Relaxed crystal structures

ZrV2Ga4 (I4/mmm), relaxed in r2SCAN:
{"group": "I4/mmm", "cell": {"a": 6.435, "c": 5.156}, "sites": [["Zr", "2a", 0, 0, 0], ["V", "4d", 0, 0.5, 0.25], ["Ga", "8h", 0.3029, 0.3029, 0]]}

ZrTiGa (I4/mmm), relaxed in r2SCAN:
{"group": "I4/mmm", "cell": {"a": 3.865, "c": 15}, "sites": [["Ti", "4c", 0, 0.5, 0], ["Zr", "4e", 0, 0, 0.3211], ["Ga", "4e", 0, 0, 0.1311]]}

ZrNbAl (I4/mmm), relaxed in r2SCAN:
{"group": "I4/mmm", "cell": {"a": 3.885, "c": 15.451}, "sites": [["Nb", "4c", 0, 0.5, 0], ["Zr", "4e", 0, 0, 0.321], ["Al", "4e", 0, 0, 0.1324]]}

MgZr2 (I4/mmm), relaxed in r2SCAN:
{"group": "I4/mmm", "cell": {"a": 3.078, "c": 14.725}, "sites": [["Mg", "2a", 0, 0, 0], ["Zr", "4e", 0, 0, 0.3261]]}

ZrTi2Zn2 (I4/mmm), relaxed in r2SCAN:
{"group": "I4/mmm", "cell": {"a": 3.119, "c": 17.404}, "sites": [["Zr", "2a", 0, 0, 0], ["Zn", "4e", 0, 0, 0.3918], ["Ti", "4e", 0, 0, 0.2001]]}

Zr5TiAl2 (I4/mmm), relaxed in r2SCAN:
{"group": "I4/mmm", "cell": {"a": 6.144, "c": 8.588}, "sites": [["Ti", "2a", 0, 0, 0], ["Zr", "2b", 0, 0, 0.5], ["Al", "4c", 0, 0.5, 0], ["Zr", "8f", 0.25, 0.25, 0.25]]}

Mg2Zr3 (I4/mmm), relaxed in r2SCAN:
{"group": "I4/mmm", "cell": {"a": 3.187, "c": 22.575}, "sites": [["Zr", "2a", 0, 0, 0], ["Zr", "4e", 0, 0, 0.4006], ["Mg", "4e", 0, 0, 0.2018]]}

ZrTi4Zn2 (I4/mmm), relaxed in r2SCAN:
{"group": "I4/mmm", "cell": {"a": 3.171, "c": 23.897}, "sites": [["Zr", "2a", 0, 0, 0], ["Zn", "4e", 0, 0, 0.4224], ["Ti", "4e", 0, 0, 0.1423], ["Ti", "4e", 0, 0, 0.2866]]}

Mg2Zr2Nb (I4/mmm), relaxed in r2SCAN:
{"group": "I4/mmm", "cell": {"a": 3.469, "c": 18.288}, "sites": [["Nb", "2a", 0, 0, 0], ["Zr", "4e", 0, 0, 0.4129], ["Mg", "4e", 0, 0, 0.2005]]}

Mg3Zr5 (I4/mmm), relaxed in r2SCAN:
{"group": "I4/mmm", "cell": {"a": 6.312, "c": 8.999}, "sites": [["Mg", "2a", 0, 0, 0], ["Zr", "2b", 0, 0, 0.5], ["Mg", "4c", 0, 0.5, 0], ["Zr", "8f", 0.25, 0.25, 0.25]]}
